Relaxed surfaces of Cu2CdSiTeSe3 (Cm)

Miller indices refer to the conventional cell with roughly a = 8.3 Å, b = 8.2 Å, c = 6.9 Å, beta = 125.8°. A slab's termination, or an adsorbate's site, needn't be the most stable one. Unless it was free, the lattice is the bulk crystal's, which may come from another functional.

A (001) slab (3 Cd, 6 Cu, 9 Se, 3 Si and 3 Te atoms), relaxed in r2SCAN with the first 13 atoms held:
24
Lattice="5.8408 0 0 -0.0323 5.8407 0 0 0 31.0738" pbc="T T F"
Te 0.07 5.739 11.42
Cu 1.451 1.61 12.755
Cu 4.206 4.381 12.755
Se 3.016 0.23 14
Se 5.596 2.824 14
Si 4.341 1.492 15.424
Cd 1.295 4.521 15.412
Se 5.602 0.238 16.899
Te 2.938 2.887 16.985
Cu 1.233 1.529 18.319
Cu 4.286 4.599 18.319
Se 0.01 3.218 19.565
Se 2.59 5.813 19.565
Cu 4.405 4.342 8.343
Se 0.338 2.964 8.383
Se 2.625 5.719 8.389
Cd 4.316 1.532 9.786
Si 1.478 4.341 9.857
Se 2.75 3.083 11.333
Cd 4.261 1.576 21.035
Si 1.361 4.453 20.985
Se 2.442 3.013 22.419
Te 0.206 0.1 22.686
Cu 4.148 4.438 22.664

A (010) slab (3 Cd, 6 Cu, 9 Se, 3 Si and 3 Te atoms), relaxed in r2SCAN:
24
Lattice="6.8791 0 0 -2.0093 6.7003 0 0 0 26.5251" pbc="T T F"
Se 2.45 0.933 7.129
Cu 0.389 0.558 7.907
Te 1.588 4.28 8.813
Si 3.222 0.083 9.026
Se 5.485 0.727 9.262
Cd -0.759 3.234 9.688
Se 2.177 0.863 10.968
Cu 2.149 3.323 11.125
Cu 4.825 6.647 11.102
Se 4.498 4.263 11.455
Te 5.855 0.949 13.263
Si 5.702 3.469 13.263
Se 1.097 3.98 13.263
Cd 1.226 6.651 13.263
Se 4.498 4.263 15.07
Cu 2.149 3.323 15.4
Cu 4.825 6.647 15.423
Se 2.177 0.863 15.557
Cd -0.759 3.234 16.837
Se 5.485 0.727 17.263
Si 3.222 0.083 17.499
Te 1.588 4.28 17.712
Cu 0.389 0.558 18.618
Se 2.45 0.933 19.396

A (001) slab (3 Cd, 6 Cu, 9 Se, 3 Si and 3 Te atoms), relaxed in r2SCAN with the first 11 atoms held:
24
Lattice="5.8408 0 0 -0.0323 5.8407 0 0 0 29.7394" pbc="T T F"
Te 0.07 5.739 11.42
Cu 1.451 1.61 12.755
Cu 4.206 4.381 12.755
Se 3.016 0.23 14
Se 5.596 2.824 14
Si 4.341 1.492 15.424
Cd 1.295 4.521 15.412
Se 5.602 0.238 16.899
Te 2.938 2.887 16.985
Cu 1.233 1.529 18.319
Cu 4.286 4.599 18.319
Se 0.664 2.383 8.077
Se 3.429 5.164 8.077
Cu 1.411 0.383 9.148
Cu 5.433 4.427 9.148
Si 1.847 3.971 9.326
Cd 4.346 1.486 9.796
Se 2.768 3.056 11.241
Se 0.004 3.212 19.52
Se 2.596 5.819 19.52
Si 1.368 4.448 20.977
Cd 4.222 1.609 21.074
Se 2.606 3.217 22.377
Te 0.012 5.796 22.575

A (111) slab (4 Cd, 8 Cu, 12 Se, 4 Si and 4 Te atoms), relaxed in r2SCAN with the first 12 atoms held:
32
Lattice="5.8408 0 0 -2.9 10.3211 0 0 0 26.5772" pbc="T T F"
Se 3.081 0.81 11.386
Cu 1.57 9.148 11.595
Te -0.135 7.285 11.987
Cd 1.508 5.061 12.43
Se -0.18 2.995 12.784
Cu 1.384 1.161 13.089
Se 3.042 9.47 13.488
Si -1.538 7.619 14.054
Se 3.048 5.729 14.535
Cu 4.437 3.746 14.744
Te 2.733 1.883 15.136
Cd 1.476 9.98 15.579
Se 0.204 9.86 7.296
Se 0.168 6.165 8.001
Si 1.034 8.17 8.367
Te -0.268 2.381 8.697
Cu 1.191 4.381 9.129
Cd 1.479 0.305 9.251
Se 2.855 8.353 9.681
Cu -1.322 6.528 9.851
Se 3.138 4.589 10.388
Si 4.361 2.674 10.878
Se -0.159 7.85 15.897
Cu 1.693 6.147 16.515
Se 0.122 4.133 16.605
Si 1.284 2.207 17.189
Cu -1.948 8.129 17.361
Se 0.184 0.205 17.671
Cd 3.823 4.724 18.083
Cu 4.177 1.25 18.432
Te 2.391 6.9 18.846
Se 2.485 2.575 19.105

A (11-2) slab (4 Cd, 8 Cu, 12 Se, 4 Si and 4 Te atoms), relaxed in r2SCAN with the first 11 atoms held:
32
Lattice="5.8408 0 0 -2.803 10.4368 0 0 0 26.6202" pbc="T T F"
Se 3.106 4.822 11.428
Cu 1.634 6.673 11.941
Se 2.858 8.766 12.094
Si 4.335 0.156 12.626
Te -0.102 2.169 13.202
Cu 4.39 4.328 13.418
Se 0.245 6.019 13.825
Cd -1.295 8.208 14.115
Se 0.271 10.318 14.542
Cu 1.602 1.731 15.055
Se 2.825 3.825 15.208
Se 3.208 5.447 7.595
Se -2.402 9.889 7.872
Cu 1.454 4.191 8.265
Cd 2.131 7.766 8.441
Se -0.35 3.065 9
Cu 4.724 0.251 9.323
Si 4.413 5.055 9.514
Te -0.107 7.15 10.069
Cu -1.739 9.249 10.066
Se 2.96 0.439 10.777
Cd 1.503 2.732 10.951
Si 1.489 5.634 15.744
Te 2.822 7.724 16.293
Cu 1.241 9.812 16.723
Se 0.179 1.008 16.895
Cd 4.523 3.382 17.307
Cu -0.889 7.334 17.509
Se 0.363 5.351 17.697
Si 2.076 0.723 18.085
Se 0.034 9.152 18.658
Te 2.922 2.55 19.426
